Relaxed surfaces of Ni2As2O7 (C2/m)

Miller indices refer to the conventional cell with roughly a = 6.4 Å, b = 8.7 Å, c = 4.8 Å, beta = 101.5°. A slab's termination, or an adsorbate's site, needn't be the most stable one. Unless it was free, the lattice is the bulk crystal's, which may come from another functional.

A (110) slab (12 As, 12 Ni and 42 O atoms), relaxed in r2SCAN+U with the first 22 atoms held:
66
Lattice="5.3422 0 0 1.1884 9.4286 0 0 0 28.2475" pbc="T T F"
O 4.236 1.512 12.066
O 2.773 3.945 12.083
O 4.83 6.226 12.066
O 3.367 8.66 12.083
Ni 0.686 0.587 12.538
Ni 1.28 5.301 12.538
As 3.22 2.543 12.915
As 3.814 7.257 12.915
O 1.977 1.797 13.76
O 2.571 6.511 13.76
O 4.21 3.211 14.124
O 4.804 7.925 14.124
O 1.101 4.624 14.488
O 1.695 9.339 14.488
As 5.2 3.879 15.332
As 5.794 8.593 15.332
Ni 1.798 1.12 15.709
Ni 2.392 5.834 15.709
O 3.59 0.195 16.181
O 5.647 2.476 16.164
O 4.184 4.909 16.181
O 6.241 7.19 16.164
O 3.92 2.815 6.874
O 4.514 7.529 6.874
O 0.692 0.827 7.188
O 1.286 5.541 7.188
Ni 2.84 4.33 7.646
Ni 3.435 9.044 7.646
As 4.752 1.7 7.806
As 5.346 6.414 7.806
O 3.618 0.728 8.628
O 4.212 5.443 8.628
O 5.375 2.763 9.037
O 5.969 7.478 9.037
O 2.544 3.701 9.48
O 3.138 8.415 9.48
As 1.21 3.02 10.253
As 1.804 7.734 10.253
Ni 3.252 0.228 10.639
Ni 3.847 4.942 10.639
O 1.639 1.549 10.962
O 2.233 6.263 10.962
O 5.621 4.04 11.215
O 6.215 8.755 11.215
O 2.799 2.381 17.032
O 3.393 7.095 17.032
O 0.844 0.158 17.286
O 1.438 4.873 17.286
Ni 4.573 1.479 17.609
Ni 5.167 6.193 17.609
As 1.868 3.401 17.994
As 2.462 8.115 17.994
O 0.534 2.72 18.767
O 1.128 7.435 18.767
O 3.045 3.658 19.21
O 3.639 8.372 19.21
O 4.207 0.979 19.619
O 4.802 5.693 19.619
As 3.074 0.007 20.442
As 3.668 4.722 20.442
Ni 5.579 2.091 20.601
Ni 6.174 6.806 20.601
O 1.791 0.88 21.06
O 2.386 5.595 21.06
O 4.5 3.606 21.373
O 5.095 8.32 21.373

A (111) slab (16 As, 16 Ni and 56 O atoms), relaxed in r2SCAN+U with the first 40 atoms held:
88
Lattice="5.3422 0 0 -1.6705 15.069 0 0 0 25.8551" pbc="T T F"
O 2.53 3.032 10.656
Ni 3.821 4.749 10.743
O 1.695 10.566 10.656
Ni 2.986 12.283 10.743
As 4.649 0.434 10.897
As 3.814 7.969 10.897
O -0.512 6.635 10.963
O -1.347 14.169 10.963
O 0.297 1.742 11.339
O -0.538 9.276 11.339
O 0.271 4.383 11.716
O -0.564 11.918 11.716
As 1.287 3.05 11.782
As 0.452 10.584 11.782
Ni 1.28 6.269 11.936
Ni 0.445 13.804 11.936
O 3.406 0.452 12.023
O 2.571 7.986 12.023
O 2.773 4.961 12.513
O 1.938 12.495 12.513
O 1.734 2.574 13.342
O 0.899 10.108 13.342
O 1.101 7.083 13.832
O 0.266 14.617 13.832
Ni 3.227 1.265 13.92
Ni 2.392 8.8 13.92
O 4.236 3.151 14.14
As 3.22 4.485 14.073
O 3.401 10.686 14.14
As 2.385 12.019 14.073
O 4.21 5.793 14.516
O 3.375 13.327 14.516
O 5.019 0.9 14.892
O 4.184 8.434 14.892
As -0.142 7.1 14.959
As -0.978 14.635 14.959
Ni 0.686 2.786 15.112
Ni -0.15 10.32 15.112
O 1.977 4.503 15.199
O 1.141 12.037 15.199
O 4.503 2.235 7.04
O 3.667 9.77 7.04
O 2.868 6.52 7.289
O 2.038 14.051 7.29
Ni 5.18 0.239 7.787
O 1.69 4.087 7.802
Ni 4.342 7.774 7.787
O 0.854 11.621 7.802
As 0.307 3.001 8.029
As -0.53 10.535 8.029
O 0.169 6.263 8.058
O -0.663 13.797 8.057
As 1.751 5.874 8.321
As 0.919 13.407 8.321
O 1.287 1.647 8.374
O 0.45 9.182 8.375
Ni 3.052 2.47 8.771
Ni 2.215 10.004 8.771
O 4.618 3.693 9.166
O 3.781 11.228 9.165
O 4.078 0.803 9.36
O 3.242 8.338 9.36
O 2.216 5.768 9.963
O 1.381 13.302 9.964
O 2.291 1.767 15.892
O 1.456 9.302 15.891
O 0.429 6.732 16.495
O -0.406 14.266 16.495
O -0.111 3.841 16.689
O -0.945 11.375 16.69
Ni 1.455 5.064 17.084
Ni 0.622 12.599 17.085
As 2.756 1.661 17.534
O 3.22 5.888 17.481
As 1.918 9.196 17.534
O 2.387 13.422 17.48
O 4.338 1.272 17.797
As 4.2 4.534 17.826
O 3.499 8.806 17.798
As 3.366 12.068 17.826
O 2.817 3.447 18.053
Ni -0.673 7.296 18.068
O 1.982 10.983 18.053
Ni -1.506 14.829 18.068
O 1.639 1.014 18.566
O 0.799 8.553 18.565
O 0.004 5.299 18.815
O -0.83 12.834 18.815

A (010) slab (12 As, 12 Ni and 42 O atoms), relaxed in r2SCAN+U with the first 22 atoms held:
66
Lattice="6.4658 0 0 1.9637 9.2981 0 0 0 25.6786" pbc="T T F"
Ni 3.233 0 11.243
Ni 4.215 4.649 11.243
O 5.133 0.991 11.42
O 2.315 3.658 11.42
O 6.115 5.64 11.42
O 3.297 8.308 11.42
O 2.866 1.262 12.839
As 5.321 1.866 12.839
O 0.491 2.325 12.839
As 2.127 2.783 12.839
O 4.582 3.387 12.839
O 3.848 5.911 12.839
As 6.303 6.515 12.839
O 1.473 6.974 12.839
As 3.109 7.432 12.839
O 5.564 8.036 12.839
O 5.133 0.991 14.258
O 2.315 3.658 14.258
O 6.115 5.64 14.258
O 3.297 8.308 14.258
Ni 3.233 0 14.436
Ni 4.215 4.649 14.436
O 1.626 1.045 7.107
O 5.821 3.604 7.107
O 2.608 5.694 7.107
O 6.803 8.253 7.107
Ni 0 0 7.288
Ni 0.982 4.649 7.288
O 3.724 2.324 7.963
O 4.706 6.974 7.963
As 2.141 1.848 8.478
As 5.306 2.801 8.478
As 3.123 6.497 8.478
As 6.288 7.45 8.478
O 5.978 1.259 8.721
O 1.47 3.39 8.721
O 6.96 5.908 8.721
O 2.452 8.039 8.721
O 2.056 0.995 9.922
O 5.392 3.654 9.922
O 3.038 5.644 9.922
O 6.374 8.303 9.922
Ni 0 0 10.23
Ni 0.982 4.649 10.23
Ni 0 0 15.448
Ni 0.982 4.649 15.448
O 2.056 0.995 15.757
O 5.392 3.654 15.757
O 3.038 5.644 15.757
O 6.374 8.303 15.757
O 5.978 1.259 16.957
O 1.47 3.39 16.957
O 6.96 5.908 16.957
O 2.452 8.039 16.957
As 2.141 1.848 17.2
As 5.306 2.801 17.2
As 3.123 6.497 17.2
As 6.288 7.45 17.2
O 3.724 2.325 17.716
O 4.706 6.973 17.716
Ni 0 0 18.39
Ni 0.982 4.649 18.39
O 1.626 1.045 18.572
O 5.821 3.604 18.572
O 2.608 5.694 18.572
O 6.803 8.253 18.572

A (021) slab (16 As, 16 Ni and 56 O atoms), relaxed in r2SCAN+U with the first 40 atoms held:
88
Lattice="6.4658 0 0 1.9637 12.6019 0 0 0 27.2887" pbc="T T F"
O 4.83 2.05 11.358
O 2.578 8.351 11.358
Ni 5.197 0.042 11.684
Ni 2.946 6.343 11.684
As 0.819 2.496 11.766
As 5.033 8.797 11.766
O 4.279 4.776 11.929
O 2.028 11.077 11.929
O 2.455 2.834 12.075
O 6.669 9.135 12.075
O 0.631 0.892 12.222
O 4.846 7.193 12.222
As 4.091 3.173 12.385
As 1.84 9.473 12.385
Ni 6.179 5.627 12.467
Ni 3.927 11.928 12.467
O 6.546 3.618 12.793
O 4.295 9.919 12.793
O 1.613 6.238 13.266
O 5.827 12.539 13.266
O 4.279 2.861 14.023
O 2.028 9.162 14.023
O 5.811 5.48 14.496
O 3.56 11.781 14.496
Ni 6.179 3.472 14.822
Ni 3.927 9.773 14.822
As 1.801 5.926 14.904
As 6.015 12.227 14.904
O 1.046 1.906 15.067
O 5.26 8.207 15.067
O 3.437 6.265 15.213
O 7.651 12.565 15.213
O 1.613 4.323 15.36
O 5.827 10.623 15.36
As 0.858 0.302 15.523
As 5.073 6.603 15.523
Ni 2.946 2.756 15.605
Ni 7.16 9.057 15.605
O 3.313 0.748 15.931
O 7.528 7.049 15.931
O 4.32 5.998 7.044
O 2.069 12.299 7.044
O 1.395 4.839 8.254
O 5.609 11.139 8.254
As 4.223 5.527 8.577
As 1.972 11.828 8.577
O 3.226 1.37 8.876
Ni 2.137 3.121 8.861
O 7.44 7.671 8.876
Ni 6.352 9.422 8.861
O 3.951 3.85 8.963
O 1.7 10.151 8.963
As 7.337 6.01 9.326
As 5.086 12.311 9.326
Ni 5.023 2.167 9.397
Ni 2.772 8.468 9.397
O 5.635 5.802 9.544
O 3.384 12.103 9.544
O 5.46 0.197 9.595
O 3.209 6.498 9.595
O 0.607 2.759 10.091
O 4.822 9.06 10.091
O 1.164 5.705 10.97
O 5.379 12.006 10.97
O 4.727 3.394 16.319
O 2.476 9.695 16.319
O 1.069 0.039 17.198
O 5.284 6.34 17.198
O 2.682 2.601 17.694
O 6.722 3.297 17.745
O 6.897 8.901 17.694
O 4.471 9.598 17.745
Ni 3.119 0.631 17.892
Ni 7.334 6.932 17.892
As 5.02 3.089 17.963
As 2.769 9.39 17.963
O 1.94 5.249 18.326
O 6.155 11.55 18.326
O 4.917 1.428 18.413
Ni 3.754 5.977 18.428
O 2.666 7.729 18.413
Ni 7.969 12.278 18.428
As 1.668 3.572 18.712
As 5.883 9.873 18.712
O 4.497 4.26 19.035
O 2.245 10.561 19.035
O 1.571 3.1 20.244
O 5.786 9.402 20.244

A (001) slab (16 As, 16 Ni and 56 O atoms), relaxed in r2SCAN+U with the first 48 atoms held:
88
Lattice="6.4658 0 0 0 8.506 0 0 0 32.5763" pbc="T T F"
Ni 5.197 1.596 11.639
Ni 1.964 2.657 11.639
Ni 1.964 5.849 11.639
Ni 5.197 6.91 11.639
O 0.631 1.419 12.63
O 3.864 2.834 12.63
O 3.864 5.672 12.63
O 0.631 7.087 12.63
O 4.83 0 12.901
O 1.597 4.253 12.901
As 0.819 0 13.505
As 4.052 4.253 13.505
O 2.455 0 13.964
O 5.688 4.253 13.964
As 4.091 0 14.422
As 0.858 4.253 14.422
O 0.08 0 15.026
O 3.313 4.253 15.026
O 4.279 1.419 15.298
O 1.046 2.834 15.298
O 1.046 5.672 15.298
O 4.279 7.087 15.298
Ni 6.179 1.596 16.288
Ni 2.946 2.657 16.288
Ni 2.946 5.849 16.288
Ni 6.179 6.91 16.288
O 1.613 1.419 17.279
O 4.846 2.834 17.279
O 4.846 5.672 17.279
O 1.613 7.087 17.279
O 5.811 0 17.55
O 2.578 4.253 17.55
As 1.801 0 18.154
As 5.033 4.253 18.154
O 3.437 0 18.613
O 0.204 4.253 18.613
As 5.073 0 19.071
As 1.84 4.253 19.071
O 1.062 0 19.675
O 4.295 4.253 19.675
O 5.26 1.419 19.947
O 2.028 2.834 19.947
O 2.028 5.672 19.947
O 5.26 7.087 19.947
Ni 0.695 1.596 20.937
Ni 3.927 2.657 20.937
Ni 3.927 5.849 20.937
Ni 0.695 6.91 20.937
Ni 1.182 2.433 7.74
O 5.958 7.145 7.858
O 6.082 1.54 7.988
O 2.947 2.903 7.995
O 2.943 5.725 8.119
O 0.475 4.26 8.208
O 3.956 0.139 8.399
Ni 1.13 6.368 8.368
As 5.689 0.061 8.69
As 3.152 4.293 8.917
O 1.499 8.26 8.96
O 4.644 4.188 9.729
As 6.351 4.227 9.798
As 2.944 8.477 9.777
O 5.689 0.036 10.401
O 2.237 4.242 10.356
O 0.151 5.779 10.449
O 3.142 1.368 10.685
O 0.092 2.844 10.712
O 3.279 7.1 10.696
O 5.845 2.847 21.88
O 5.982 5.621 21.891
O 2.566 7.097 21.864
O 2.507 1.526 22.127
O 3.435 4.289 22.175
O 0.421 8.495 22.22
As 6.18 4.224 22.8
O 4.48 8.441 22.847
As 2.773 8.48 22.778
O 1.159 4.007 23.616
As 5.973 0.04 23.659
As 3.435 4.314 23.886
Ni 1.528 2.115 24.209
O 5.169 4.392 24.177
O 2.183 0.007 24.368
O 6.181 1.472 24.457
O 3.042 5.793 24.588
O 6.177 7.156 24.582
O 3.166 2.892 24.718
Ni 1.477 6.686 24.836

A (20-1) slab (16 As, 16 Ni and 56 O atoms), relaxed in r2SCAN+U with the first 34 atoms held:
88
Lattice="8.506 0 0 0 10.3307 0 0 0 25.619" pbc="T T F"
As 0 3.117 11.137
O 0 4.808 11.135
As 4.253 8.283 11.137
O 4.253 9.974 11.135
Ni 2.657 0.939 11.355
Ni 5.849 0.939 11.355
Ni 1.596 6.104 11.355
Ni 6.91 6.104 11.355
O 4.253 2.234 11.574
As 4.253 3.925 11.572
O 0 7.4 11.574
As 0 9.091 11.572
O 2.834 4.632 12.123
O 5.672 4.632 12.123
O 1.419 9.797 12.123
O 7.087 9.797 12.123
O 0 2.817 12.81
O 4.253 7.982 12.81
O 2.834 1.002 13.496
O 5.672 1.002 13.496
O 1.419 6.168 13.496
O 7.087 6.168 13.496
As 4.253 1.708 14.047
O 4.253 3.4 14.045
As 0 6.874 14.047
O 0 8.565 14.045
Ni 2.657 4.695 14.264
Ni 5.849 4.695 14.264
Ni 1.596 9.861 14.264
Ni 6.91 9.861 14.264
O 0 0.826 14.484
As 0 2.517 14.482
O 4.253 5.991 14.484
As 4.253 7.682 14.482
O 8.504 5.896 6.866
O 2.862 3.627 7.815
O 5.645 3.628 7.814
O 1.424 8.858 7.866
O 7.081 8.86 7.866
O 0.001 0.989 7.99
O 4.253 6.125 7.979
As 4.253 4.423 8.253
O 4.254 8.822 8.347
As 0 9.614 8.268
As 0 5.418 8.409
Ni 1.527 2.37 8.535
Ni 6.981 2.372 8.534
Ni 2.584 7.355 8.479
Ni 5.924 7.355 8.479
O 0.001 3.657 8.632
As 4.253 0.029 8.955
O 2.831 0.838 9.167
O 5.674 0.84 9.165
O 1.406 5.983 9.263
O 7.102 5.985 9.264
O 4.256 4.549 9.99
O 0 9.767 10.011
O 2.841 7.643 10.537
O 5.665 7.643 10.537
O 1.406 2.36 10.6
O 7.101 2.358 10.6
O 2.848 8.441 15.019
O 5.659 8.439 15.019
O 1.412 3.156 15.082
O 7.094 3.157 15.082
O 4.253 1.032 15.608
O 0.003 6.25 15.629
O 2.849 4.815 16.355
O 5.659 4.816 16.356
O 1.421 9.959 16.454
O 7.084 9.962 16.452
As 0 0.439 16.664
O 4.254 7.142 16.987
Ni 1.671 3.445 17.14
Ni 6.837 3.444 17.14
Ni 2.728 8.427 17.085
Ni 5.78 8.429 17.084
As 4.253 5.382 17.21
O 0.001 1.977 17.272
As 4.253 1.185 17.351
As 0 6.376 17.366
O 0 4.675 17.64
O 4.254 9.81 17.63
O 2.828 1.939 17.753
O 5.677 1.941 17.753
O 1.392 7.172 17.805
O 7.115 7.173 17.804
O 4.251 4.904 18.753

A (11-1) slab (12 As, 12 Ni and 42 O atoms), relaxed in r2SCAN+U with the first 24 atoms held:
66
Lattice="5.3422 0 0 -1.295 12.7552 0 0 0 25.237" pbc="T T F"
O 4.804 0.757 10.742
O 1.485 7.135 10.742
Ni 1.874 3.285 11.447
O 2.923 5.066 11.393
Ni 3.898 9.662 11.447
O -0.396 11.443 11.393
O 0.082 4.221 11.897
O 2.106 10.598 11.897
As 0.452 0.2 12.006
As 2.476 6.577 12.006
O 1.695 1.323 12.088
O 3.719 7.701 12.088
O 3.165 3.045 13.149
O -0.154 9.422 13.149
As 4.408 4.169 13.231
As 1.09 10.546 13.231
O 4.778 0.148 13.34
O 1.46 6.525 13.34
Ni 2.986 1.084 13.79
O 3.961 5.68 13.844
Ni -0.332 7.461 13.79
O 0.643 12.058 13.844
O 0.056 3.611 14.495
O 2.08 9.989 14.495
O 0.925 4.3 6.865
O 4.144 8.516 7.438
Ni 3.353 6.611 7.888
O 2.401 2.099 8.01
O 1.639 7.525 8.047
As 1.783 3.753 8.123
Ni 1.249 0.507 8.196
O 4.879 1.26 8.17
O -0.26 11.167 8.175
O 3.198 4.746 8.365
As 4.205 9.79 8.489
As 0.637 7.493 9.338
As 3.781 1.401 9.416
O 4.637 6.517 9.395
O 2.639 0.098 9.479
O 0.926 3.745 9.612
O 2.933 9.964 9.59
O 0.061 9.118 9.791
Ni 4.453 4.486 10.026
Ni 1.212 11.03 10.12
O 3.465 2.799 10.294
O 1.395 1.569 14.943
Ni 2.353 6.093 15.117
Ni -0.888 12.637 15.211
O 3.504 8.005 15.445
O 3.934 0.623 15.625
O 0.632 7.159 15.647
As 1.079 2.967 15.821
O 2.221 4.27 15.759
O -1.072 10.607 15.842
As 2.928 9.63 15.899
As -0.641 7.333 16.748
O 0.367 12.378 16.872
Ni 3.611 3.861 17.041
As 3.077 0.615 17.114
O -0.019 3.108 17.067
O 3.825 5.957 17.062
O 2.459 2.269 17.227
O 1.926 9.598 17.19
Ni 0.212 10.512 17.349
O -0.58 8.607 17.798
O 3.935 0.068 18.372
